Relaxed structures: Ag3MnP2O8

One point defect at a time was put into Ag3MnP2O8: O vacancy (site 4 of 4); Ag vacancy (5-fold site); O interstitial. The perfect cell has 42 atoms. Its lattice was held, and the atoms relaxed.

A neutral O vacancy (site 4 of 4) in Ag3MnP2O8 (P-1), 42-atom cell, spin-polarized, relaxed in HSE06:
41
Lattice="7.0125 4.7431 -0.0424 7.3709 -4.7593 -0.0226 1.5556 4.1815 -7.6182" pbc="T T T"
Ag 1.603 4.168 -7.605
O 14.412 2.924 -6.773
O 4.7 3.039 -6.81
O 9.453 3.002 -6.848
Ag 8.951 5.926 -6.56
Ag 6.885 1.152 -6.479
Ag 11.608 1.202 -6.517
P 9.003 2.935 -5.391
P 13.781 2.922 -5.371
P 4.186 2.95 -5.366
O 12.586 3.926 -5.382
O 7.787 3.915 -5.267
O 2.994 3.938 -5.233
O 3.686 1.515 -5.122
O 8.562 1.503 -5.056
O 13.266 1.519 -5.043
O 5.289 3.312 -4.396
O 10.109 3.379 -4.429
O 7.803 -1.361 -4.297
Mn 4.407 -0.103 -3.972
Mn 9.292 -0.254 -3.765
Mn 6.691 4.398 -3.767
O 5.903 0.848 -3.323
O 8.029 5.6 -3.189
O 10.697 0.885 -3.136
O 7.476 2.684 -2.564
O 2.57 2.731 -2.487
O 3.391 0.342 -2.415
O 12.923 0.046 -2.271
O 8.104 0.243 -2.3
P 6.94 1.281 -2.296
Ag 6.43 -1.729 -2.196
P 11.853 1.206 -2.166
P 2.156 1.281 -2.228
Ag 9.282 2.948 -1.222
Ag 4.404 2.924 -1.113
O 6.313 1.244 -0.886
O 1.716 1.118 -0.763
O 11.239 1.115 -0.725
Ag 9.54 -0.116 -0.113
Ag 4.934 -0.217 -0.026

A neutral O vacancy (site 4 of 4) in Ag3MnP2O8 (P-1), 42-atom cell, spin-polarized, relaxed in PBEsol:
41
Lattice="6.9577 4.7242 0.0235 7.2481 -4.6442 -0.0748 1.5574 4.0392 -7.5382" pbc="T T T"
Ag 8.595 8.672 -7.49
O 4.688 2.889 -6.769
O 9.379 2.949 -6.823
O 14.234 2.875 -6.74
Ag 6.966 1.162 -6.615
Ag 11.536 1.181 -6.539
Ag 8.975 5.837 -6.524
P 8.92 2.917 -5.35
P 4.156 2.879 -5.305
P 13.611 2.928 -5.313
O 12.468 4.002 -5.325
O 2.999 3.933 -5.204
O 7.742 3.961 -5.229
O 3.588 1.462 -5.02
O 8.404 1.489 -5.026
O 13.026 1.538 -4.968
O 5.284 3.239 -4.35
O 10.046 3.299 -4.373
O 7.73 -1.39 -4.318
Mn 4.358 -0.158 -3.914
Mn 9.164 -0.25 -3.753
Mn 6.641 4.353 -3.707
O 5.767 0.893 -3.263
O 10.51 0.914 -3.075
O 7.935 5.559 -3.087
O 2.639 2.646 -2.483
O 7.482 2.627 -2.544
O 7.941 0.118 -2.253
O 3.319 0.189 -2.335
Ag 6.27 -1.667 -2.16
O 12.758 0.048 -2.24
P 2.138 1.216 -2.186
P 6.853 1.253 -2.247
P 11.709 1.24 -2.149
Ag 9.08 2.902 -1.054
Ag 4.283 2.901 -0.994
O 6.234 1.283 -0.813
O 1.652 1.138 -0.709
O 11.111 1.207 -0.675
Ag 9.456 -0.001 -0.054
Ag 4.821 -0.119 -0.033

A neutral O vacancy (site 4 of 4) in Ag3MnP2O8 (P-1), 42-atom cell, spin-polarized, relaxed in r2SCAN:
41
Lattice="7.0133 4.7397 0.0025 7.3079 -4.6619 -0.0563 1.5704 4.0853 -7.5591" pbc="T T T"
Ag 1.619 4.048 -7.54
O 4.717 2.948 -6.765
O 9.439 2.95 -6.817
O 14.36 2.896 -6.724
Ag 6.906 1.161 -6.496
Ag 11.576 1.222 -6.508
Ag 9.001 5.884 -6.532
P 8.979 2.923 -5.354
O 12.547 3.953 -5.352
P 4.182 2.906 -5.317
P 13.73 2.929 -5.314
O 7.771 3.923 -5.264
O 3 3.92 -5.228
O 3.65 1.481 -5.053
O 8.506 1.498 -5.005
O 13.182 1.534 -4.973
O 10.08 3.363 -4.385
O 7.754 -1.354 -4.291
O 5.276 3.284 -4.341
Mn 4.394 -0.135 -3.932
Mn 9.251 -0.223 -3.751
Mn 6.689 4.385 -3.734
O 5.876 0.866 -3.31
O 8.052 5.569 -3.153
O 10.655 0.94 -3.109
O 7.497 2.676 -2.566
O 2.623 2.686 -2.495
O 8.052 0.215 -2.25
O 3.383 0.273 -2.35
P 6.916 1.29 -2.278
O 12.886 0.103 -2.229
P 2.162 1.248 -2.215
Ag 6.39 -1.675 -2.129
P 11.812 1.264 -2.144
Ag 9.193 2.944 -1.121
Ag 4.349 2.91 -1.032
O 6.282 1.299 -0.866
O 1.682 1.139 -0.753
O 11.197 1.202 -0.695
Ag 9.509 -0.028 -0.083
Ag 4.894 -0.153 -0.032

A neutral Ag vacancy (5-fold site) in Ag3MnP2O8 (P-1), 42-atom cell, spin-polarized, relaxed in HSE06:
41
Lattice="7.0125 4.7431 -0.0424 7.3709 -4.7593 -0.0226 1.5556 4.1815 -7.6182" pbc="T T T"
Ag 11.2 4.087 -7.606
Ag 6.346 4.381 -7.626
Ag 8.969 -0.632 -7.429
O 9.438 3.143 -6.856
O 4.763 3.091 -6.812
O 14.388 2.715 -6.651
Ag 9.035 5.941 -6.612
Ag 6.712 1.149 -6.488
P 4.198 2.94 -5.388
P 8.936 2.932 -5.416
O 12.511 3.566 -5.264
O 2.898 3.782 -5.266
O 7.67 3.872 -5.345
O 3.843 1.455 -5.182
O 8.508 1.48 -5.206
P 13.805 2.713 -5.222
O 6.074 6.001 -4.839
O 5.219 3.423 -4.351
O 9.968 3.369 -4.394
O 7.774 -1.404 -4.198
Mn 11.458 4.416 -3.886
Mn 6.678 4.484 -3.856
Mn 9.264 -0.285 -3.818
O 5.915 0.829 -3.434
O 8.158 5.504 -3.399
O 10.739 0.767 -3.302
O 7.305 2.911 -2.819
P 6.915 1.433 -2.47
O 2.559 2.692 -2.493
O 12.187 2.676 -2.508
O 13.044 0.287 -2.359
O 8.22 0.599 -2.431
O 3.395 0.314 -2.349
P 2.125 1.237 -2.267
P 11.781 1.215 -2.303
Ag 9.254 3.022 -1.265
Ag 6.983 -1.773 -1.153
Ag 4.389 2.979 -1.119
O 6.352 1.449 -1.034
O 1.517 1.098 -0.884
O 11.241 1.062 -0.856

A neutral Ag vacancy (5-fold site) in Ag3MnP2O8 (P-1), 42-atom cell, spin-polarized, relaxed in PBEsol:
41
Lattice="6.9577 4.7242 0.0235 7.2481 -4.6442 -0.0748 1.5574 4.0392 -7.5382" pbc="T T T"
Ag 11.036 4.132 -7.548
Ag 8.515 8.658 -7.399
O 4.749 2.965 -6.78
O 9.412 3.023 -6.807
O 14.194 2.689 -6.65
Ag 6.776 1.108 -6.567
Ag 9.005 5.874 -6.563
P 8.853 2.903 -5.36
P 4.16 2.878 -5.34
O 2.905 3.804 -5.253
O 7.629 3.908 -5.327
P 13.635 2.736 -5.186
O 12.373 3.65 -5.241
O 3.715 1.407 -5.103
O 8.348 1.462 -5.117
O 5.965 5.926 -4.733
O 7.713 -1.394 -4.257
O 5.206 3.326 -4.302
O 9.886 3.311 -4.314
Mn 9.16 -0.259 -3.815
Mn 6.628 4.42 -3.784
Mn 11.334 4.391 -3.796
O 5.807 0.837 -3.376
O 10.595 0.828 -3.262
O 8.085 5.467 -3.305
O 7.317 2.854 -2.761
O 2.628 2.629 -2.462
O 12.153 2.699 -2.511
O 8.109 0.476 -2.362
P 6.843 1.389 -2.407
O 3.338 0.191 -2.263
O 12.883 0.256 -2.291
P 11.666 1.252 -2.269
P 2.106 1.188 -2.218
Ag 6.827 -1.715 -1.083
Ag 9.035 2.999 -1.108
O 6.278 1.438 -0.953
Ag 4.179 2.892 -0.894
O 1.466 1.128 -0.824
O 11.095 1.196 -0.803
Ag 4.792 0.109 -0.057

A neutral Ag vacancy (5-fold site) in Ag3MnP2O8 (P-1), 42-atom cell, spin-polarized, relaxed in r2SCAN:
41
Lattice="7.0133 4.7397 0.0025 7.3079 -4.6619 -0.0563 1.5704 4.0853 -7.5591" pbc="T T T"
Ag 11.149 4.108 -7.557
Ag 1.583 4.011 -7.417
O 4.791 2.994 -6.759
O 9.451 3.07 -6.797
O 14.323 2.729 -6.641
Ag 9.061 5.897 -6.557
Ag 6.755 1.135 -6.511
P 8.921 2.912 -5.357
P 4.197 2.893 -5.336
O 12.469 3.638 -5.26
O 2.915 3.772 -5.266
O 7.665 3.873 -5.322
P 13.747 2.754 -5.201
O 3.793 1.42 -5.106
O 8.455 1.467 -5.125
O 6.039 5.957 -4.778
O 5.213 3.371 -4.289
O 9.938 3.353 -4.32
O 7.732 -1.378 -4.23
Mn 9.225 -0.248 -3.819
Mn 6.677 4.448 -3.801
Mn 11.432 4.419 -3.82
O 5.895 0.843 -3.395
O 10.702 0.824 -3.29
O 8.163 5.482 -3.337
O 7.344 2.886 -2.765
O 2.599 2.666 -2.496
O 12.193 2.727 -2.519
O 8.188 0.545 -2.368
P 6.903 1.417 -2.422
O 3.379 0.269 -2.284
O 12.99 0.322 -2.304
P 11.742 1.276 -2.289
P 2.123 1.222 -2.245
Ag 9.175 3.011 -1.163
Ag 6.908 -1.716 -1.12
O 6.336 1.453 -0.983
Ag 4.307 2.943 -1.017
O 1.498 1.139 -0.857
O 11.175 1.187 -0.839
Ag 4.809 0.156 -0.03

A neutral O interstitial in Ag3MnP2O8 (P-1), 42-atom cell, spin-polarized, relaxed in HSE06:
43
Lattice="7.0125 4.7431 -0.0424 7.3709 -4.7593 -0.0226 1.5556 4.1815 -7.6182" pbc="T T T"
Ag 11.14 4.193 -7.631
Ag 1.628 4.179 -7.548
O 4.822 2.946 -6.778
O 9.59 2.921 -6.809
O 14.484 2.994 -6.693
Ag 6.761 1.125 -6.458
Ag 8.964 5.963 -6.415
Ag 11.343 1.195 -6.171
P 9.005 2.875 -5.375
O 7.775 3.825 -5.364
P 4.254 2.875 -5.339
P 13.835 2.902 -5.299
O 3.011 3.823 -5.285
O 12.598 3.858 -5.313
O 3.813 1.435 -5.075
O 8.561 1.435 -5.102
O 13.366 1.482 -5.003
O 10.067 3.333 -4.392
O 5.299 3.349 -4.344
O 7.823 -1.365 -4.212
Mn 6.733 4.488 -3.872
Mn 4.483 -0.29 -3.793
Mn 9.31 -0.324 -3.783
O 8.203 5.573 -3.467
O 10.755 0.816 -3.337
O 5.936 0.787 -3.207
O 2.688 2.693 -2.573
O 7.422 2.709 -2.511
O 12.233 2.703 -2.536
O 13.006 0.281 -2.356
O 3.358 0.258 -2.336
O 8.277 0.338 -2.313
P 2.169 1.269 -2.329
P 7.019 1.254 -2.251
P 11.784 1.261 -2.309
Ag 4.628 3.147 -1.304
Ag 7.056 -1.811 -1.195
Ag 9.222 3.027 -1.17
O 1.434 1.226 -0.983
O 11.211 1.146 -0.88
O 6.507 1.143 -0.795
O 3.85 1.706 -0.07
Ag 4.909 -0.1 -0.036

A neutral O interstitial in Ag3MnP2O8 (P-1), 42-atom cell, spin-polarized, relaxed in PBEsol:
43
Lattice="6.9577 4.7242 0.0235 7.2481 -4.6442 -0.0748 1.5574 4.0392 -7.5382" pbc="T T T"
Ag 1.62 4.025 -7.468
Ag 11.068 4.086 -7.539
O 9.491 2.858 -6.78
O 4.78 2.81 -6.737
O 14.347 2.905 -6.639
Ag 6.781 1.114 -6.531
Ag 9.03 5.861 -6.454
Ag 11.21 1.222 -6.165
P 4.207 2.812 -5.281
P 8.898 2.864 -5.323
O 7.715 3.885 -5.336
O 12.481 3.933 -5.286
P 13.674 2.903 -5.236
O 3.001 3.824 -5.243
O 3.684 1.39 -4.987
O 8.382 1.436 -5.032
O 13.129 1.504 -4.911
O 9.996 3.284 -4.351
O 5.284 3.252 -4.294
O 7.731 -1.363 -4.21
Mn 4.424 -0.295 -3.78
Mn 9.189 -0.311 -3.755
Mn 6.678 4.422 -3.796
O 10.59 0.874 -3.298
O 8.11 5.519 -3.347
O 5.845 0.799 -3.175
O 2.727 2.627 -2.555
O 7.439 2.677 -2.515
O 12.177 2.712 -2.531
O 3.305 0.146 -2.273
O 12.821 0.237 -2.291
P 2.154 1.219 -2.275
P 11.643 1.29 -2.275
O 8.164 0.245 -2.24
P 6.951 1.239 -2.221
Ag 4.556 3.128 -1.188
Ag 6.853 -1.78 -1.095
Ag 9.039 3 -1.019
O 1.391 1.253 -0.923
O 6.414 1.204 -0.751
O 11.054 1.258 -0.826
O 3.788 1.648 -0.054
Ag 4.874 -0.121 -0.044

A neutral O interstitial in Ag3MnP2O8 (P-1), 42-atom cell, spin-polarized, relaxed in r2SCAN:
43
Lattice="7.0133 4.7397 0.0025 7.3079 -4.6619 -0.0563 1.5704 4.0853 -7.5591" pbc="T T T"
Ag 11.148 4.119 -7.558
Ag 1.644 4.076 -7.488
O 9.556 2.88 -6.773
O 4.826 2.857 -6.72
O 14.456 2.97 -6.63
Ag 6.785 1.131 -6.498
Ag 9.039 5.899 -6.414
Ag 11.301 1.218 -6.13
P 4.246 2.828 -5.281
P 8.967 2.868 -5.33
O 3.007 3.789 -5.261
O 7.752 3.84 -5.349
O 12.563 3.905 -5.296
P 13.787 2.924 -5.24
O 3.769 1.398 -5.002
O 8.493 1.434 -5.045
O 13.28 1.517 -4.927
O 10.036 3.321 -4.354
O 5.285 3.307 -4.281
O 7.759 -1.336 -4.183
Mn 4.46 -0.286 -3.782
Mn 9.26 -0.293 -3.763
Mn 6.735 4.448 -3.81
O 8.214 5.54 -3.405
O 10.717 0.862 -3.334
O 5.927 0.805 -3.198
O 2.718 2.659 -2.562
O 7.453 2.72 -2.525
O 12.221 2.745 -2.542
O 3.35 0.212 -2.284
O 8.248 0.331 -2.253
O 12.948 0.316 -2.298
P 2.173 1.245 -2.304
P 11.735 1.314 -2.298
P 7.005 1.277 -2.241
Ag 6.954 -1.763 -1.154
Ag 4.622 3.138 -1.234
Ag 9.158 3.016 -1.07
O 1.422 1.241 -0.961
O 11.136 1.251 -0.869
O 6.468 1.223 -0.784
Ag 4.906 -0.108 -0.061
O 3.832 1.691 -0.03
